Relaxed surfaces of Zr2O (P312)

Miller indices refer to the conventional cell with roughly a = 5.7 Å, c = 10.4 Å. A slab's termination, or an adsorbate's site, needn't be the most stable one. Unless it was free, the lattice is the bulk crystal's, which may come from another functional.

A (0001) slab (12 O and 24 Zr atoms), relaxed in r2SCAN with the first 16 atoms held:
36
Lattice="5.6539 0 0 0 9.7929 0 0 0 25.4185" pbc="T T F"
Zr 4.765 1.636 11.367
Zr 1.854 3.308 11.367
Zr 4.689 4.848 11.367
Zr 1.938 6.533 11.367
Zr 4.681 8.205 11.367
Zr 1.862 9.745 11.367
O 0 0 12.709
O 0 3.264 12.709
O 2.827 4.896 12.709
O 2.827 8.161 12.709
Zr 0.889 1.636 14.051
Zr 3.8 3.308 14.051
Zr 0.965 4.848 14.051
Zr 3.716 6.533 14.051
Zr 0.973 8.205 14.051
Zr 3.792 9.745 14.051
O 2.828 1.633 7.853
O 0.001 6.529 7.853
Zr 3.705 0.044 8.847
Zr 1.013 1.666 8.848
Zr 3.764 3.188 8.848
Zr 0.878 4.941 8.847
Zr 3.84 6.563 8.848
Zr 0.937 8.084 8.848
O 0 3.265 10.06
O 2.827 8.161 10.06
O 0 3.264 15.365
O 2.827 8.161 15.365
Zr 4.777 1.593 16.576
Zr 1.887 3.339 16.575
Zr 4.646 4.86 16.575
Zr 1.95 6.49 16.576
Zr 4.714 8.236 16.575
Zr 1.819 9.757 16.575
O 0.001 -0.001 17.558
O 2.828 4.896 17.558

A (0001) slab with O added as an adsorbate (13 O and 24 Zr atoms), relaxed in r2SCAN with the first 26 atoms held:
37
Lattice="5.6539 0 0 0 9.7929 0 0 0 25.4185" pbc="T T F"
O 0.001 -0.001 6.611
O 2.828 4.896 6.611
Zr 4.777 1.593 7.593
Zr 1.887 3.339 7.594
Zr 4.646 4.86 7.593
Zr 1.95 6.49 7.593
Zr 4.714 8.236 7.594
Zr 1.819 9.757 7.593
O 0 3.264 8.803
O 2.827 8.161 8.803
Zr 0.889 1.636 10.117
Zr 3.8 3.308 10.117
Zr 0.965 4.848 10.117
Zr 3.716 6.533 10.117
Zr 0.973 8.205 10.117
Zr 3.792 9.745 10.117
O 0 0 11.459
O 0 3.264 11.459
O 2.827 4.896 11.459
O 2.827 8.161 11.459
Zr 4.765 1.636 12.801
Zr 1.854 3.308 12.801
Zr 4.689 4.848 12.801
Zr 1.938 6.533 12.801
Zr 4.681 8.205 12.801
Zr 1.862 9.745 12.801
O 0.014 3.247 14.114
O 2.812 8.179 14.12
Zr 3.751 3.194 15.294
Zr 0.862 4.952 15.324
Zr 3.823 6.537 15.289
Zr 3.811 0.036 15.358
Zr 0.99 1.606 15.385
Zr 0.916 8.155 15.392
O 0.003 0.008 16.291
O 2.843 1.634 16.298
O 5.625 6.537 16.302

A (0001) slab with O added as an adsorbate (13 O and 24 Zr atoms), relaxed in r2SCAN with the first 26 atoms held:
37
Lattice="5.6539 0 0 0 9.7929 0 0 0 25.4185" pbc="T T F"
O 2.828 1.633 6.603
O 0.001 6.529 6.603
Zr 3.705 0.044 7.597
Zr 1.013 1.666 7.598
Zr 3.764 3.188 7.598
Zr 0.878 4.941 7.597
Zr 3.84 6.563 7.598
Zr 0.937 8.084 7.598
O 0 3.265 8.81
O 2.827 8.161 8.81
Zr 4.765 1.636 10.117
Zr 1.854 3.308 10.117
Zr 4.689 4.848 10.117
Zr 1.938 6.533 10.117
Zr 4.681 8.205 10.117
Zr 1.862 9.745 10.117
O 0 0 11.459
O 0 3.264 11.459
O 2.827 4.896 11.459
O 2.827 8.161 11.459
Zr 0.889 1.636 12.801
Zr 3.8 3.308 12.801
Zr 0.965 4.848 12.801
Zr 3.716 6.533 12.801
Zr 0.973 8.205 12.801
Zr 3.792 9.745 12.801
O 5.638 3.278 14.117
O 2.846 8.144 14.124
Zr 4.78 1.583 15.334
Zr 1.908 3.33 15.295
Zr 1.834 9.787 15.292
Zr 4.667 4.921 15.386
Zr 1.849 6.495 15.356
Zr 4.738 8.169 15.393
O 2.812 4.899 16.295
O 0.001 6.525 16.29
O 0.03 9.785 16.297
